Relaxed point defects in BiGa2S4 (P4/nnc)

Each is one defect in a periodic cell, named by the atoms that it adds and removes. Nearby atoms may have rearranged, and its site needn't be the most stable one. Unless it was free, the lattice is the bulk crystal's, which may come from another functional.

One Bi vacancy (Bi7Ga16S32, charge -1), relaxed in r2SCAN:
55
Lattice="7.5939 7.5939 0 -7.5939 7.5939 0 0 0 12.1129" pbc="T T T"
Ga -1.776 1.916 0.026
Ga 1.92 5.567 0.022
Ga -5.71 5.826 0.024
Ga -2.019 9.472 0.025
Bi 1.901 9.502 1.434
S -3.095 3.094 1.506
S 3.087 6.897 1.502
S -0.698 8.301 1.509
S 0.712 12.101 1.509
S -0.52 0.772 1.551
S 0.771 4.318 1.556
S -4.559 7.081 1.553
S -3.261 10.64 1.551
Ga -1.855 1.9 3.021
Bi 1.917 1.923 3.026
Ga -5.692 5.748 3.022
Ga 1.899 5.661 3.02
Ga -1.934 9.498 3.02
S -0.531 3.041 4.493
S 3.033 4.32 4.485
S -4.501 4.505 4.535
S 0.716 6.896 4.542
S -6.82 7.083 4.493
S 4.503 8.297 4.536
S -3.272 8.367 4.49
S -0.694 10.685 4.538
Bi 1.911 9.5 4.607
Ga -1.774 1.88 6.02
Ga 1.88 5.564 6.023
Ga -5.674 5.821 6.021
Ga -2.015 9.512 6.02
S -3.05 3.089 7.529
Bi -1.9 5.681 7.5
S 3.106 6.834 7.527
S -0.753 8.276 7.523
S 0.703 12.139 7.526
Bi -1.891 13.285 7.506
S 0.653 4.438 7.591
S -4.437 6.94 7.592
S 6.946 8.238 7.586
S -3.136 10.74 7.591
Ga -1.865 1.885 9.076
Ga -5.691 5.729 9.077
Ga 1.9 5.654 9.077
Ga -1.93 9.481 9.078
S -0.658 3.143 10.563
S 3.15 4.444 10.565
S -4.495 4.547 10.631
S 0.695 6.835 10.627
S -3.144 8.24 10.57
S 4.554 8.277 10.633
S -0.745 10.683 10.627
S 0.651 14.536 10.562
Bi -1.9 5.688 10.652
Bi -1.89 13.278 10.653

One Bi vacancy (Bi7Ga16S32, charge -3), loosely relaxed in r2SCAN:
55
Lattice="7.5939 7.5939 0 -7.5939 7.5939 0 0 0 12.1129" pbc="T T T"
Ga -5.629 5.724 0.044
Ga 1.836 5.657 0.043
Ga 5.726 9.43 0.047
Ga -1.927 9.557 0.047
Bi 1.9 9.492 1.45
S 0.631 4.476 1.491
S -4.412 6.901 1.486
S 3.085 6.915 1.515
S 6.917 8.224 1.486
S -0.675 8.311 1.524
S 4.471 10.675 1.524
S -3.1 10.782 1.485
S 0.715 12.069 1.519
Ga -1.825 1.83 2.989
Ga 1.831 5.63 2.988
Ga -5.62 5.762 2.988
Ga -1.963 9.569 2.987
S -0.693 3.085 4.544
S 3.088 4.491 4.537
S -6.879 6.896 4.541
S 0.682 6.93 4.541
S -3.105 8.311 4.532
S 4.467 8.267 4.538
S -0.662 10.713 4.544
S 3.121 12.053 4.541
Bi -5.695 9.488 4.565
Bi 1.903 9.491 4.57
Ga -1.909 1.908 6.034
Ga 1.916 5.702 6.035
Ga -1.89 9.476 6.034
Ga 1.885 13.273 6.038
Bi -1.899 5.689 7.52
Bi -1.901 13.281 7.538
S 0.683 4.519 7.586
S -4.479 6.873 7.586
S 3.129 6.927 7.577
S -0.668 8.258 7.576
S 6.869 8.266 7.583
S -3.078 10.703 7.586
S 4.462 10.712 7.58
S 0.673 12.051 7.581
Ga 1.901 5.731 9.094
Ga -1.862 9.488 9.096
Ga 5.663 9.485 9.096
Ga 1.898 13.255 9.095
S -0.72 3.108 10.592
S 3.113 4.513 10.589
S 0.666 6.924 10.595
S -3.071 8.275 10.597
S 4.468 8.252 10.6
S -0.66 10.719 10.597
S 3.131 12.054 10.594
S 0.683 14.465 10.594
Bi -1.897 5.688 10.705
Bi -1.896 13.28 10.685

One Bi vacancy (Bi7Ga16S32, charge -2, atomic moments summing to 0.7 μB), relaxed in r2SCAN:
55
Lattice="7.5939 7.5939 0 -7.5939 7.5939 0 0 0 12.1129" pbc="T T T"
Ga -1.841 1.841 0.044
Ga 1.845 5.63 0.043
Ga -5.637 5.756 0.043
Ga -1.951 9.548 0.042
Bi 1.898 9.497 1.441
S 0.626 4.465 1.509
S -4.424 6.931 1.507
S 3.076 6.912 1.521
S 6.922 8.218 1.507
S -0.679 8.315 1.527
S 4.481 10.671 1.524
S -3.116 10.773 1.502
S 0.721 12.078 1.524
Ga -5.602 5.734 2.986
Ga 1.807 5.663 2.986
Ga 5.729 9.399 2.986
Ga -1.932 9.588 2.985
Bi 1.898 1.903 4.324
S -0.685 3.075 4.526
S 3.075 4.479 4.525
S -6.865 6.912 4.532
S -3.116 8.319 4.521
S -4.461 4.466 4.553
S 0.673 6.927 4.56
S 4.465 8.258 4.555
Bi 1.902 9.495 4.598
S -0.668 10.727 4.556
Ga -5.673 5.704 6.049
Ga 1.883 5.676 6.049
Ga -1.912 9.509 6.041
Ga 5.708 9.472 6.044
Bi -1.899 5.686 7.534
Bi -1.899 13.281 7.536
S -3.103 3.105 7.57
S 0.675 4.485 7.594
S -4.462 6.897 7.594
S 3.117 6.894 7.569
S -0.698 8.27 7.561
S 6.9 8.259 7.587
S -3.102 10.713 7.591
S 0.688 12.082 7.569
Ga 1.905 5.701 9.107
Ga -1.886 9.481 9.103
Ga 5.685 9.481 9.106
Ga 1.902 13.274 9.106
S -0.701 3.114 10.596
S -4.464 4.481 10.606
S 3.123 4.489 10.598
S 0.672 6.902 10.604
S -3.092 8.265 10.602
S 4.485 8.255 10.608
S -0.68 10.714 10.599
S 0.679 14.486 10.594
Bi -1.893 5.689 10.705
Bi -1.893 13.282 10.702

One Ga vacancy (Bi8Ga15S32, charge +1), loosely relaxed in r2SCAN:
55
Lattice="7.5939 7.5939 0 -7.5939 7.5939 0 0 0 12.1129" pbc="T T T"
Ga -1.909 1.953 0.073
S -0.646 8.34 1.245
Bi 1.801 1.847 1.319
Bi 1.984 9.619 1.336
S -3.137 10.701 1.257
S -4.578 6.979 1.389
S 0.713 12.05 1.418
S -3.077 3.214 1.579
S 0.544 4.44 1.611
S 3.241 7.033 1.618
S 6.856 8.263 1.571
Ga -1.911 9.502 2.811
Ga 1.9 5.721 2.898
Ga -5.712 5.722 2.957
Ga -1.911 1.938 3.131
S -3.131 8.259 4.285
S -0.699 10.703 4.321
S 3.054 4.441 4.406
S -4.464 4.509 4.442
S 0.75 6.97 4.43
Bi 1.875 1.876 4.51
Bi 1.92 9.546 4.509
S 0.66 14.498 4.479
S -0.648 3.091 4.62
S 4.445 8.342 4.608
Ga -1.914 9.458 5.795
Ga 1.911 5.697 5.972
Ga 1.901 13.277 5.983
Ga -1.881 1.891 6.159
S -0.733 8.178 7.321
S -3.104 10.698 7.347
S 0.609 4.548 7.52
S 3.231 6.791 7.516
S -4.423 6.856 7.492
S 0.662 12.039 7.466
S -2.986 3.236 7.668
S 6.8 8.14 7.664
Bi -1.819 5.887 8.356
Bi -1.929 12.915 8.408
Ga -1.915 9.417 8.87
Ga 1.898 13.245 9.015
Ga -1.874 1.887 9.126
Ga 1.922 5.692 9.055
S 3.523 4.61 10.297
S 0.314 6.803 10.255
S -0.752 10.787 10.275
S -3.047 8.138 10.366
S -4.342 4.579 10.524
S 0.478 14.33 10.477
S -0.62 3.119 10.718
S 4.403 8.333 10.735
Ga -1.917 9.519 11.791
Ga 1.868 13.284 11.938
Bi -1.06 5.56 12.057
Bi 4.876 5.972 12.066

One Ga vacancy (Bi8Ga15S32, charge -1), loosely relaxed in r2SCAN:
55
Lattice="7.5939 7.5939 0 -7.5939 7.5939 0 0 0 12.1129" pbc="T T T"
Ga -1.844 9.386 0.014
S 0.814 4.493 1.331
Bi 1.896 1.917 1.388
S -3.099 3.164 1.389
S 3.183 6.916 1.412
Bi 1.929 9.48 1.403
S -0.634 0.754 1.479
S -4.526 6.886 1.469
S -3.046 10.707 1.5
S 0.683 12.022 1.532
S -0.641 8.261 1.58
Ga 1.953 5.673 2.94
Ga -1.9 2.006 2.952
Ga -5.714 5.721 3.039
Ga -1.836 9.521 3.072
S 4.487 8.334 4.389
S -0.684 3.135 4.502
S 3.096 4.418 4.464
S 0.758 6.895 4.466
S -0.646 10.761 4.547
S 0.619 14.534 4.477
Bi 1.871 1.938 4.561
S -3.109 8.352 4.565
Bi 1.942 9.469 4.569
S 3.036 12.093 4.576
Ga 5.696 9.441 6.009
Ga 1.875 5.608 6.09
Ga -1.876 9.587 6.077
Ga 1.736 13.316 6.085
S 3.341 6.983 7.142
S 0.632 4.429 7.489
Bi -1.705 5.625 7.468
S 6.839 8.114 7.494
S 0.397 12.111 7.499
S -3.038 3.097 7.567
S -4.642 6.848 7.628
S -0.701 8.383 7.609
S -3.192 10.779 7.573
Bi 5.19 5.749 8.232
Ga -1.803 1.824 9.036
Ga -1.962 9.564 9.107
Ga 1.705 13.165 9.052
S -0.578 3.076 10.515
S 3.019 12.019 10.534
S 3.572 4.698 10.603
Bi -1.671 5.717 10.604
S 0.608 7.023 10.586
S 4.622 8.134 10.612
S -3.08 8.242 10.605
S -0.762 10.825 10.697
S 0.416 14.303 10.665
Ga 1.95 5.799 11.834
Bi -1.945 13.098 11.903
Ga -1.842 1.936 12.022
Ga 1.891 13.221 12.057

One Ga vacancy (Bi8Ga15S32, charge -3), relaxed in r2SCAN:
55
Lattice="7.5939 7.5939 0 -7.5939 7.5939 0 0 0 12.1129" pbc="T T T"
Ga 5.691 9.494 0.029
Bi 1.8 2.15 1.456
S -4.479 6.915 1.503
S -0.717 8.243 1.484
Bi 1.984 9.256 1.454
S 4.453 10.686 1.547
S -3.087 10.757 1.483
S 0.669 12.09 1.51
S -0.66 0.714 1.55
S 0.556 4.418 1.634
S 3.233 6.985 1.632
Ga 1.891 5.705 2.869
Ga -5.699 5.707 2.984
Ga -1.902 9.502 2.976
Ga -1.9 1.906 3.062
S 3.086 4.488 4.517
S -6.891 6.928 4.546
S 0.702 6.917 4.525
S -3.135 8.302 4.49
S -0.664 10.694 4.492
S 3.093 12.069 4.534
Bi 1.908 1.954 4.586
S -0.693 3.117 4.594
S 4.488 8.285 4.592
Bi 1.891 9.448 4.583
Ga -1.897 9.494 6.008
Ga -1.899 1.903 6.1
Ga 1.894 5.697 6.059
Ga 1.898 13.286 6.058
Bi -1.85 5.685 7.521
Bi 5.642 5.701 7.513
S -0.689 8.284 7.517
S -3.115 10.696 7.514
S -3.095 3.132 7.62
S 0.684 4.498 7.594
S -4.469 6.889 7.575
S 3.114 6.887 7.593
S 6.889 8.254 7.613
S 0.67 12.089 7.573
Ga -1.905 9.489 9.047
Ga 5.693 9.485 9.133
Ga 1.896 13.286 9.125
Ga 1.905 5.683 9.244
S 3.194 4.336 10.462
S 0.618 7.024 10.473
S -0.649 3.082 10.625
S -6.915 6.914 10.595
S -3.087 8.25 10.566
S 4.443 8.298 10.628
S -0.71 10.729 10.559
S 3.109 12.066 10.6
Bi 5.454 5.595 10.651
Bi -1.653 5.787 10.665
Ga -1.904 9.499 12.083
Ga 1.894 13.29 12.107

One Ga vacancy (Bi8Ga15S32, charge -2, atomic moments summing to 0.7 μB), relaxed in r2SCAN:
55
Lattice="7.5939 7.5939 0 -7.5939 7.5939 0 0 0 12.1129" pbc="T T T"
Ga -1.896 9.482 0.017
Bi 1.899 1.937 1.441
Bi 1.891 9.471 1.438
S -0.673 0.689 1.489
S -3.114 3.122 1.48
S 0.702 4.48 1.5
S -4.496 6.927 1.51
S 3.092 6.927 1.494
S -3.111 10.694 1.546
S 0.688 12.075 1.516
S -0.675 8.293 1.559
Ga -1.899 1.907 2.989
Ga -5.703 5.711 3.024
Ga 1.894 5.71 3.023
Ga -1.9 9.499 3.064
S -0.687 3.104 4.505
S 3.093 4.48 4.542
S -6.9 6.926 4.544
S 4.469 8.295 4.493
S 3.101 12.075 4.529
Bi 1.894 1.939 4.612
S 0.703 6.923 4.558
S -3.125 8.283 4.564
Bi 1.901 9.472 4.609
S -0.685 10.717 4.571
Ga 5.693 9.482 6.034
Ga -5.695 5.696 6.088
Ga -1.904 9.494 6.086
Ga 1.904 5.696 6.171
S 0.629 4.387 7.46
Bi -1.669 5.642 7.492
Bi 5.473 5.722 7.51
S 3.187 7.006 7.452
S 6.863 8.212 7.547
S -3.054 3.153 7.561
S -4.473 6.908 7.568
S -0.633 8.313 7.577
S -3.178 10.657 7.588
S 0.685 12.066 7.567
Ga -5.692 5.691 9.08
Ga -1.907 9.473 9.092
Ga 5.708 9.474 9.071
S -0.619 3.063 10.578
S -6.911 6.912 10.591
S -3.063 8.211 10.615
S 4.432 8.315 10.585
S -0.741 10.746 10.603
S 3.116 12.069 10.599
S 3.17 4.386 10.705
Bi 5.47 5.643 10.672
Bi -1.673 5.723 10.654
S 0.611 7.007 10.708
Ga 1.896 5.699 11.989
Ga -1.894 1.9 12.08
Ga -5.697 5.697 12.076

One S vacancy (Bi8Ga16S31, charge +2), relaxed in r2SCAN:
55
Lattice="7.5939 7.5939 0 -7.5939 7.5939 0 0 0 12.1129" pbc="T T T"
Ga -5.663 5.691 0.017
Ga 1.817 5.675 0.03
Ga -1.971 9.416 0.014
Ga 5.597 9.446 0.02
Bi -5.755 9.428 1.44
Bi 1.76 9.429 1.411
S 0.588 4.431 1.49
S -4.467 6.924 1.525
S 3.021 6.916 1.537
S 6.822 8.15 1.463
S 4.366 10.58 1.546
S -3.223 10.672 1.468
S 0.657 12.09 1.489
S -0.785 8.221 1.566
Ga 1.807 5.627 2.992
Ga 5.604 9.307 2.996
Ga -2.015 9.493 3.019
Ga 1.888 13.283 3
S 3.23 4.491 4.42
S -0.807 2.968 4.488
S -0.775 10.736 4.513
S 3.112 12.032 4.486
Bi 1.828 1.855 4.607
S -6.885 6.912 4.567
S 0.761 6.888 4.631
S 4.337 8.154 4.609
S -3.197 8.284 4.563
Bi 1.724 9.579 4.552
Ga 2.705 6.312 5.603
Ga 1.936 13.22 6.019
Ga 5.632 9.4 6.07
Ga -1.963 9.507 6.062
Bi -2.004 5.704 7.491
S -0.634 0.689 7.568
S -4.369 6.819 7.56
S 3.364 7.158 7.555
S -0.756 8.238 7.554
S 4.441 10.676 7.562
S -3.12 10.752 7.599
S 0.769 12.004 7.58
Bi -1.725 13.221 7.576
Ga 5.66 9.445 9.048
Ga -1.939 9.466 9.081
Ga 1.963 13.21 9.112
Ga 2.561 6.618 9.559
S 3.126 4.66 10.526
S 4.435 8.144 10.519
S -0.788 3.047 10.609
S -4.397 4.449 10.637
Bi -1.949 5.686 10.643
S -6.853 6.875 10.563
S -3.172 8.23 10.575
S -0.687 10.621 10.629
S 0.698 7.096 10.691
Bi -1.756 13.156 10.743

One S vacancy (Bi8Ga16S31, charge +4), loosely relaxed in r2SCAN:
55
Lattice="7.5939 7.5939 0 -7.5939 7.5939 0 0 0 12.1129" pbc="T T T"
Ga 1.931 13.122 0.014
S 0.599 4.419 1.441
S 3.023 6.968 1.402
Bi -5.726 9.353 1.379
S -0.63 8.202 1.488
S 6.818 8.179 1.458
S 4.23 10.521 1.47
S -3.128 10.598 1.502
S 0.689 11.845 1.461
S -4.546 6.802 1.567
Bi 1.801 9.178 2.263
Ga 1.827 5.627 2.892
Ga 5.604 9.414 2.926
Ga -1.905 9.384 2.997
Ga 1.738 13.162 2.984
S -0.793 3.029 4.44
S 3.216 4.576 4.355
S 0.88 7.193 4.398
Bi 1.826 1.891 4.527
S -6.899 6.95 4.527
S -3.169 8.267 4.526
S 4.202 8.384 4.59
S -0.67 10.713 4.586
S 2.959 11.895 4.586
Ga 2.804 6.514 5.393
Bi 1.569 9.954 5.86
Ga -5.627 5.811 6.007
Ga 5.674 9.441 6.021
Ga -2.037 9.512 6.051
Bi -1.979 5.668 7.488
S 3.338 7.148 7.491
S -0.714 8.291 7.499
S 6.917 8.253 7.512
S 4.439 10.694 7.526
S 0.773 12.066 7.514
Bi -1.875 13.233 7.52
S -4.321 6.859 7.584
S -3.186 10.724 7.589
Ga 5.65 9.404 9.026
Ga -5.536 5.598 9.133
Ga -1.933 9.483 9.063
Ga 2.539 6.566 9.494
S 3.103 4.632 10.497
S 4.394 8.13 10.461
S -0.8 2.992 10.591
S -4.355 4.369 10.604
Bi -1.905 5.641 10.627
S 0.673 7.087 10.593
S -3.092 8.221 10.585
S -0.649 10.661 10.556
S 0.768 14.378 10.565
Bi -1.781 13.159 10.686
Ga 1.743 5.667 12.045
Ga 5.538 9.395 12.091
Ga -1.866 9.456 12.082

One S vacancy (Bi8Ga16S31, charge -2), loosely relaxed in r2SCAN:
55
Lattice="7.5939 7.5939 0 -7.5939 7.5939 0 0 0 12.1129" pbc="T T T"
Ga 1.881 5.749 0.019
Bi 1.897 1.911 1.41
Bi 1.921 9.455 1.445
S -4.526 6.913 1.481
S 3.207 6.909 1.502
S 6.921 8.241 1.504
S -0.688 8.316 1.531
S -3.125 10.715 1.499
S 4.481 10.668 1.516
S 0.695 12.029 1.51
S 0.733 4.488 1.553
Ga -1.898 9.523 3.034
Ga 5.718 9.463 3.023
Ga 1.898 13.272 3.03
Ga 2.009 5.703 3.052
S 0.738 6.942 4.444
S -0.627 3.096 4.49
S 3.224 4.418 4.457
S -4.484 4.483 4.532
S -6.9 6.927 4.51
S -3.086 8.248 4.52
S 4.509 8.286 4.569
Bi 1.905 9.401 4.617
Bi -5.626 9.527 4.563
S -0.668 10.699 4.554
Ga -1.836 1.927 6.061
Ga 1.53 5.2 6.086
Ga -5.678 5.727 6.068
Ga -1.888 9.459 6.051
Bi 5.481 5.7 7.452
S 2.948 6.724 7.498
S -4.479 6.938 7.542
S -3.172 10.646 7.543
S 0.64 12.109 7.548
S -2.867 3.264 7.575
S 6.885 8.206 7.57
S -0.561 8.393 7.604
Bi -1.022 5.642 7.744
Ga -5.699 5.749 9.018
Ga -1.852 1.909 9.08
Ga 1.483 5.863 9.069
Ga -1.93 9.486 9.079
S 2.901 4.554 10.485
S -0.651 3.095 10.646
S -4.472 4.533 10.566
Bi 5.524 5.689 10.594
S -3.118 8.269 10.611
S 4.452 8.31 10.557
S -0.757 10.764 10.574
S 0.587 14.449 10.586
Bi -1.883 5.745 10.802
S 0.625 7.148 10.872
Ga -1.894 9.506 12.11
Ga 5.698 9.456 12.105
Ga 1.856 13.267 12.077

One S vacancy (Bi8Ga16S31, charge -4), loosely relaxed in r2SCAN:
55
Lattice="7.5939 7.5939 0 -7.5939 7.5939 0 0 0 12.1129" pbc="T T T"
Ga 2.017 5.797 0.132
Bi 2.023 9.526 1.424
S 0.728 12.097 1.424
Bi 1.859 1.936 1.475
S -4.494 6.978 1.534
S -0.654 8.343 1.523
S 4.487 10.695 1.546
S -0.593 0.607 1.576
S 0.72 4.536 1.584
S -3.099 10.726 1.577
S 3.179 6.94 1.716
Ga 5.661 9.393 2.947
Ga -1.859 9.51 3.042
Ga 1.825 13.348 2.988
Ga 1.826 5.772 3.174
S 0.602 7.172 4.446
S 4.426 8.146 4.446
S -0.759 3.029 4.522
S -4.514 4.582 4.469
S -3.151 8.363 4.545
S 0.578 14.487 4.528
Bi 1.812 1.914 4.638
Bi 1.938 9.526 4.584
S -0.68 10.752 4.576
S 2.712 4.48 4.816
Ga -5.724 5.737 6.042
Ga 5.528 9.417 5.988
Ga -1.923 9.533 6.086
Ga 1.094 5.62 6.302
Bi -1.711 5.661 7.079
S 4.074 10.617 7.198
Bi 5.538 5.772 7.544
S -4.468 6.946 7.501
S 2.872 6.635 7.625
S -0.766 8.228 7.554
S 6.675 8.325 7.608
S -3.132 10.703 7.624
S 0.621 12.185 7.586
S 0.915 3.582 8.874
Ga 5.322 9.729 8.988
Ga -5.624 5.757 9.059
Ga -1.972 9.425 9.16
Ga 1.998 5.479 9.353
Bi -1.287 4.446 10.002
S -4.486 4.485 10.553
S -6.767 7.067 10.567
S -0.702 10.718 10.576
Bi 5.782 5.909 10.685
S 0.889 6.946 10.711
S -3.084 8.215 10.67
S 4.556 8.321 10.665
S 3.428 4.562 10.918
Ga -1.454 2.183 11.95
Ga -5.606 5.751 12.04
Ga -1.917 9.499 12.099

One S vacancy (Bi8Ga16S31, charge +1, atomic moments summing to 0.6 μB), loosely relaxed in r2SCAN:
55
Lattice="7.5939 7.5939 0 -7.5939 7.5939 0 0 0 12.1129" pbc="T T T"
Ga 1.825 5.676 0.045
Ga -1.974 9.401 -0.001
Ga 5.59 9.42 0.024
Bi -5.778 9.404 1.444
Bi 1.762 9.425 1.434
S 0.592 4.432 1.505
S -4.487 6.91 1.519
S 6.797 8.128 1.485
S 4.36 10.575 1.541
S -3.238 10.652 1.459
S 0.665 12.068 1.464
S 3.034 6.901 1.563
S -0.788 8.227 1.57
Ga 1.801 5.626 3.014
Ga 5.578 9.299 3.008
Ga -2.025 9.492 3.021
Ga 1.865 13.269 2.995
S -0.809 2.953 4.487
S 3.186 4.489 4.471
S -0.795 10.741 4.51
S 3.071 12.054 4.507
S 0.652 14.501 4.52
S 0.73 6.907 4.616
S 4.313 8.164 4.622
S -3.192 8.271 4.558
Bi -5.791 9.396 4.626
Bi 1.719 9.617 4.557
Ga 2.617 6.291 5.659
Ga -5.673 5.72 6.051
Ga 5.626 9.394 6.082
Ga -1.954 9.477 6.07
Bi -1.587 5.552 7.506
S -4.522 6.991 7.511
S -0.671 8.272 7.54
S -0.637 0.659 7.561
S -3.094 3.107 7.577
S 3.328 7.177 7.564
S -3.113 10.73 7.603
S 0.749 12.028 7.583
Bi -1.705 13.193 7.558
Ga -5.627 5.764 9.043
Ga 5.683 9.433 9.05
Ga -1.908 9.437 9.062
Ga 2.532 6.623 9.562
S 3.106 4.663 10.524
S 4.438 8.129 10.517
S -0.767 3.001 10.636
S -4.411 4.509 10.559
Bi -1.904 5.66 10.583
S -6.89 6.898 10.592
S -3.144 8.209 10.552
S -0.682 10.612 10.628
S 0.717 7.139 10.747
Bi -1.743 13.147 10.732
Ga -5.66 5.677 12.093

One S vacancy (Bi8Ga16S31, charge -1, atomic moments summing to 0.6 μB), loosely relaxed in r2SCAN:
55
Lattice="7.5939 7.5939 0 -7.5939 7.5939 0 0 0 12.1129" pbc="T T T"
Ga 1.894 5.725 0.009
Ga 5.705 9.455 0.006
Bi 1.881 1.885 1.439
Bi 1.929 9.472 1.445
S 0.701 4.474 1.529
S -4.514 6.907 1.489
S 3.184 6.881 1.522
S 6.911 8.23 1.524
S -0.686 8.332 1.514
S -3.153 10.716 1.505
S 4.493 10.679 1.526
S 0.702 12.021 1.499
Ga 1.934 5.692 3.032
Ga 5.7 9.448 3.039
Ga -1.907 9.521 3.024
Ga 1.898 13.262 3.016
S 0.685 7.01 4.405
S -0.636 3.059 4.524
S -4.473 4.489 4.534
S -3.09 8.249 4.514
S -0.693 10.726 4.538
S 0.668 14.484 4.508
S 3.019 4.441 4.591
S 4.47 8.278 4.571
Bi -5.686 9.43 4.587
Bi 1.909 9.503 4.593
Ga -1.889 9.457 6.038
Ga -1.871 1.89 6.073
Ga 1.629 5.639 6.065
Ga -5.675 5.729 6.074
Bi 5.601 5.676 7.455
S -4.484 6.938 7.542
S -2.892 3.232 7.583
Bi -1.015 5.609 7.632
S 2.975 6.815 7.565
S 6.899 8.205 7.577
S -0.556 8.357 7.567
S -3.134 10.647 7.555
S 0.637 12.102 7.554
Ga -5.686 5.752 9.031
Ga -1.855 1.897 9.095
Ga 1.525 5.805 9.069
Ga -1.897 9.457 9.071
S 2.934 4.525 10.486
S -0.637 3.074 10.647
S -4.464 4.516 10.561
Bi 5.572 5.677 10.617
S -3.102 8.248 10.595
S 4.462 8.291 10.576
S -0.737 10.741 10.575
S 0.605 14.452 10.596
Bi -1.856 5.726 10.755
S 0.657 7.107 10.809
Ga -1.916 9.512 12.103
Ga 1.879 13.261 12.076

One S vacancy (Bi8Ga16S31, charge -3, atomic moments summing to 0.7 μB), loosely relaxed in r2SCAN:
55
Lattice="7.5939 7.5939 0 -7.5939 7.5939 0 0 0 12.1129" pbc="T T T"
Ga 1.962 5.793 0.06
Bi 1.928 9.535 1.43
S -0.635 0.745 1.476
Bi 1.922 1.977 1.486
S -4.484 6.982 1.525
S -0.685 8.348 1.508
S -3.106 10.763 1.531
S 0.709 12.118 1.494
S 0.707 4.525 1.555
S 3.171 6.957 1.601
S 4.435 10.703 1.605
Ga -5.704 5.756 3.019
Ga 5.664 9.42 3.012
Ga -1.865 9.563 3.019
Ga 1.867 5.788 3.07
S 0.638 7.184 4.368
S 4.417 8.135 4.439
S -4.456 4.584 4.504
S -6.931 6.942 4.547
S -3.127 8.4 4.536
S -0.673 10.811 4.525
S -0.776 3.014 4.596
Bi 1.938 9.585 4.571
Bi 1.846 1.92 4.653
S 2.825 4.54 4.711
Ga -5.64 5.771 6.088
Ga 1.43 5.829 6.119
Ga 5.458 9.397 6.052
Ga -1.883 9.592 6.066
Bi -0.99 5.442 7.271
S 3.882 10.406 7.273
S -4.388 6.926 7.542
S -0.635 8.39 7.507
Bi 5.642 5.735 7.56
S 2.956 6.693 7.649
S -3.139 10.727 7.6
S 0.665 12.185 7.582
S 6.65 8.343 7.681
S 0.623 3.739 8.675
Ga 5.173 9.66 9.01
Ga -5.557 5.747 9.062
Ga -1.944 9.421 9.098
Ga 1.904 5.543 9.288
Bi -1.475 4.218 10.392
S -6.821 6.974 10.572
S -3.083 8.226 10.614
S -0.707 10.729 10.571
S 3.087 12.027 10.629
S 0.775 6.932 10.676
S 4.451 8.248 10.715
Bi -1.829 13.348 10.703
S 3.282 4.49 10.808
Ga -1.825 2.055 12.051
Ga -5.636 5.734 12.083
Ga -1.943 9.489 12.065

One interstitial Bi atom (Bi9Ga16S32, charge +1, atomic moments summing to 1.4 μB), loosely relaxed in r2SCAN:
57
Lattice="7.5939 7.5939 0 -7.5939 7.5939 0 0 0 12.1129" pbc="T T T"
Bi 1.903 9.501 1.44
S -3.123 3.127 1.515
S 0.598 4.427 1.499
S 2.96 6.885 1.521
S -4.398 6.959 1.5
S -0.659 8.278 1.515
S 6.878 8.28 1.523
Bi -5.686 9.495 1.463
S -3.063 10.721 1.52
S 0.827 12.099 1.52
Bi 5.694 5.717 1.843
Ga -5.538 5.731 3.05
Ga 1.728 5.665 3.049
Ga -1.928 1.951 3.056
Ga -1.852 9.463 3.054
S -0.67 3.122 4.542
S 3.059 4.492 4.501
S -6.856 6.906 4.508
S -3.111 8.277 4.532
S 4.473 8.276 4.528
S -0.664 10.721 4.539
S -4.418 4.457 4.564
S 0.62 6.939 4.57
Bi -5.686 9.496 4.604
Bi 1.905 9.496 4.61
Ga -1.89 1.9 6.06
Ga -5.669 5.679 6.058
Ga 1.873 5.709 6.058
Ga -1.895 9.49 6.059
Bi -1.897 13.282 7.337
Bi -1.897 5.691 7.493
S 3.13 6.906 7.549
S 0.671 12.074 7.55
S 0.68 4.468 7.567
S -4.471 6.918 7.566
S 6.913 8.249 7.55
S -0.683 8.27 7.569
S -3.114 10.723 7.551
S 4.481 10.701 7.571
Ga 1.923 5.681 9.064
Ga -1.889 9.514 9.068
Ga 5.69 9.458 9.068
Ga 1.879 13.302 9.063
S -0.698 3.094 10.588
S -4.466 4.49 10.56
S 3.12 4.461 10.607
Bi -1.895 5.69 10.626
S -6.91 6.927 10.607
S 0.672 6.893 10.561
S -3.09 8.29 10.596
S 4.453 8.251 10.596
S -0.644 10.726 10.586
Bi -1.892 13.285 10.645
Ga 1.806 5.625 12.074
Ga -5.6 5.756 12.074
Ga -1.832 9.484 12.079
Ga 5.636 9.509 12.08

One interstitial Bi atom (Bi9Ga16S32, charge +5), loosely relaxed in r2SCAN:
57
Lattice="7.5939 7.5939 0 -7.5939 7.5939 0 0 0 12.1129" pbc="T T T"
Ga 1.882 5.431 0.041
Ga -5.686 5.834 0.041
Ga 5.548 9.55 0.068
S 2.992 6.943 1.469
S -0.515 8.252 1.454
S 0.682 12.116 1.543
S -0.733 0.77 1.602
S 0.601 4.444 1.616
S -4.443 6.931 1.609
Bi -5.696 9.481 1.565
S 4.179 10.578 1.586
S -3.003 10.668 1.57
Bi -1.761 13.274 1.709
Ga -2.005 2.007 3.125
Ga -5.646 5.714 3.116
Ga 1.738 5.752 3.106
Ga -1.731 9.461 3.092
Bi 2.023 9.545 3.84
S 3.083 4.552 4.534
S -0.705 3.134 4.612
S -6.899 6.917 4.604
S 0.778 7.144 4.642
S -3.04 8.327 4.56
S 4.352 8.342 4.619
S -0.466 10.663 4.572
S 3.06 11.95 4.621
Bi 1.933 1.946 4.714
Ga -1.962 1.983 6.143
Ga 1.948 5.799 6.128
Ga -1.771 9.461 6.098
Ga 1.875 13.242 6.138
Bi -1.838 13.321 6.665
S -2.897 10.887 7.54
S 0.733 4.564 7.622
Bi -1.919 5.71 7.556
S 3.382 6.816 7.627
S -4.488 6.933 7.566
S -0.626 8.242 7.636
S 6.767 8.164 7.589
S 4.398 10.729 7.652
S 0.485 12.223 7.658
Ga 2.147 5.562 9.098
Ga -5.804 5.899 9.112
Ga -1.789 9.533 9.089
Ga 5.568 9.451 9.118
S -0.84 3.098 10.649
S -4.566 4.576 10.59
S 0.798 6.835 10.63
S -3.12 8.345 10.558
S 3.195 4.318 10.694
Bi -2.086 5.676 10.685
S -6.971 7.058 10.713
S 4.404 8.173 10.712
S -0.519 10.654 10.697
Bi -1.821 13.266 10.686
Bi 1.746 8.908 12.048
Ga -1.871 9.417 12.096
